Relaxed structures: Pna21 CdP2(100) on F-43m BN(110)

2 cells of CdP2(100) on 6 of BN(110), with [001] along [1-10]; the film is strained by +0.2% and −1.2% in the plane and +0.7% along its normal. The learned potential PET-MAD placed the film on the substrate, for up to three pairs of terminations. DFT then relaxed up to 6 Å on each side of the interface, with the rest of the substrate held and the rest of the film rigid, and the same atoms of each slab alone.

The strained slab of Pna21 CdP2(100) alone (16 Cd and 32 P atoms), relaxed in r2SCAN+rVV10:
48
Lattice="5.1061 0 0 0 10.8317 0 0 0 30.72" pbc="T T F"
P 0.124 3.488 6.501
P 0.124 8.903 6.501
Cd 3.529 5.354 6.78
Cd 3.529 10.769 6.78
P 4.123 2.142 7.797
P 4.123 7.558 7.797
P 1.453 4.505 7.963
P 1.453 9.92 7.963
P 2.534 2.994 9.078
P 2.534 8.41 9.078
Cd 0.768 1.15 9.416
Cd 0.768 6.566 9.416
Cd 3.314 3.833 11.333
Cd 3.314 9.249 11.333
P 5.074 0.297 11.667
P 5.074 5.713 11.667
P 4.064 1.827 12.805
P 4.064 7.242 12.805
P 1.514 4.782 12.922
P 1.514 10.198 12.922
P 2.522 0.895 14.063
P 2.522 6.311 14.063
Cd 0.762 2.779 14.393
Cd 0.762 8.194 14.393
Cd 3.312 0.06 16.329
Cd 3.312 5.476 16.329
P 5.077 3.6 16.659
P 5.077 9.016 16.659
P 4.063 2.07 17.794
P 4.063 7.485 17.794
P 1.508 4.529 17.919
P 1.508 9.945 17.919
P 2.524 2.999 19.054
P 2.524 8.415 19.054
Cd 0.759 1.12 19.383
Cd 0.759 6.536 19.383
Cd 3.325 3.864 21.285
Cd 3.325 9.28 21.285
P 5.087 0.279 21.63
P 5.087 5.695 21.63
P 4.009 1.804 22.724
P 4.009 7.22 22.724
P 1.579 4.867 22.91
P 1.579 10.283 22.91
Cd 0.967 2.659 23.908
Cd 0.967 8.075 23.908
P 2.687 0.804 24.195
P 2.687 6.22 24.195
